Relaxed structures from a DFT study of these cases:
- Ti in place of one Al atom in the top plane of the Al/Sc-terminated Al3Sc(111) surface
- Ti in place of one Al atom 2.5 Å below the Al/Sc-terminated Al3Sc(111) surface
- Ti in place of one Al atom 4.9 Å below the Al/Sc-terminated Al3Sc(111) surface

They can include metastable forms, forms that only their symmetry keeps from distorting, and reference structures, such as a clean host or a free molecule. Many lattices were held, and may come from another functional. Learned potentials proposed many of the starting structures, and made any amorphous part.

A slab (53 Al, 18 Sc and 1 Ti atoms), relaxed in rev-vdW-DF2 with the first 24 atoms held:
72
Lattice="10.0212 0 0 -5.0106 8.6786 0 0 0 25.3" pbc="T T F"
Sc 3.34 0 5.5
Al 8.351 0 5.5
Al 0.835 1.446 5.5
Al 5.846 1.446 5.5
Sc -1.67 2.893 5.5
Al 3.34 2.893 5.5
Al 0.835 4.339 5.5
Al 5.846 4.339 5.5
Al -1.67 5.786 5.5
Sc 3.34 5.786 5.5
Al -4.176 7.232 5.5
Al 0.835 7.232 5.5
Al 1.67 0 7.862
Sc 6.681 0 7.862
Al -0.835 1.446 7.862
Al 4.176 1.446 7.862
Sc 1.67 2.893 7.862
Al 6.681 2.893 7.862
Al -0.835 4.339 7.862
Al 4.175 4.339 7.862
Sc -3.34 5.786 7.862
Al 1.67 5.786 7.862
Al -0.835 7.232 7.862
Al 4.175 7.232 7.862
Sc 0.003 0.001 10.242
Al 5.014 0 10.239
Al 7.514 1.443 10.231
Al 2.506 1.45 10.234
Al 0.01 2.9 10.242
Sc 5.01 2.896 10.242
Al 2.502 4.34 10.241
Al -2.504 4.352 10.242
Sc 0.003 5.79 10.244
Al 5.014 5.788 10.234
Al -2.503 7.229 10.241
Al 2.503 7.235 10.239
Sc 3.336 0.002 12.617
Al 0.83 1.445 12.614
Al 5.84 1.436 12.616
Al 3.33 2.894 12.598
Sc 8.337 2.868 12.587
Al 5.847 4.334 12.614
Sc 3.345 5.783 12.617
Al -4.169 7.223 12.598
Al 0.831 7.226 12.623
Al 3.334 8.668 12.616
Al 0.798 4.347 12.665
Al -1.644 5.757 12.665
Al 4.172 1.407 15.014
Al -0.837 1.485 15.001
Sc 1.704 2.868 14.957
Al 6.716 2.91 15.001
Al 4.154 4.363 15.018
Al 1.65 5.761 15.035
Sc 6.643 5.802 14.957
Al -0.846 7.202 15.035
Al 4.143 7.209 15.014
Al -3.309 8.671 15.018
Sc 1.67 8.678 14.965
Ti -0.85 4.313 15.086
Sc 4.992 2.888 17.292
Sc 5.017 8.66 17.292
Al -0.015 2.864 17.429
Al 7.499 4.311 17.428
Sc 0.014 5.809 17.399
Al 4.962 0.018 17.49
Al 2.503 1.432 17.504
Al 7.534 1.477 17.496
Al 2.516 4.357 17.545
Al 5 5.775 17.504
Al -2.495 7.25 17.545
Al 2.546 7.199 17.49

A slab (53 Al, 18 Sc and 1 Ti atoms), relaxed in rev-vdW-DF2 with the first 24 atoms held:
72
Lattice="10.0212 0 0 -5.0106 8.6786 0 0 0 25.3" pbc="T T F"
Sc 3.34 0 5.5
Al 8.351 0 5.5
Al 0.835 1.446 5.5
Al 5.846 1.446 5.5
Sc -1.67 2.893 5.5
Al 3.34 2.893 5.5
Al 0.835 4.339 5.5
Al 5.846 4.339 5.5
Al -1.67 5.786 5.5
Sc 3.34 5.786 5.5
Al -4.176 7.232 5.5
Al 0.835 7.232 5.5
Al 1.67 0 7.862
Sc 6.681 0 7.862
Al -0.835 1.446 7.862
Al 4.176 1.446 7.862
Sc 1.67 2.893 7.862
Al 6.681 2.893 7.862
Al -0.835 4.339 7.862
Al 4.175 4.339 7.862
Sc -3.34 5.786 7.862
Al 1.67 5.786 7.862
Al -0.835 7.232 7.862
Al 4.175 7.232 7.862
Sc 10.014 0.001 10.241
Al 7.511 1.441 10.243
Al -0.005 2.894 10.23
Sc 4.993 2.862 10.214
Al 2.504 4.332 10.243
Sc 0.005 5.78 10.241
Al -2.512 7.22 10.247
Al 2.51 7.228 10.23
Al 2.49 1.45 10.254
Al 7.482 4.343 10.291
Al 5.031 5.758 10.291
Al 0.011 8.666 10.254
Al 0.841 1.415 12.623
Al 5.84 1.478 12.619
Sc -1.631 2.856 12.627
Al 3.371 2.903 12.619
Al 0.828 4.33 12.618
Ti 5.848 4.343 12.647
Al -1.724 5.758 12.627
Sc 3.289 5.801 12.627
Al 0.805 7.221 12.624
Al 5.848 7.172 12.627
Sc -1.671 8.677 12.622
Al 3.337 8.668 12.617
Al 4.151 1.404 15.034
Al 9.155 1.462 15.042
Sc 1.656 2.876 14.966
Al 6.686 2.897 14.991
Al -0.858 4.289 15.034
Al 4.176 4.346 14.991
Al 1.7 5.766 15.042
Al -0.845 7.243 15.011
Al 4.143 7.187 15.034
Al -3.326 8.675 15.011
Sc 1.662 8.658 14.966
Sc -3.334 5.798 15.051
Sc 4.997 2.869 17.314
Sc -0.016 5.765 17.3
Sc 5 8.654 17.3
Al 2.494 1.405 17.516
Al 7.519 1.45 17.536
Al -0.021 2.872 17.521
Al 2.506 4.344 17.537
Al 7.526 4.29 17.522
Al 4.962 5.77 17.521
Al 2.498 7.203 17.522
Al -0.03 8.648 17.515
Al -2.502 7.237 17.568
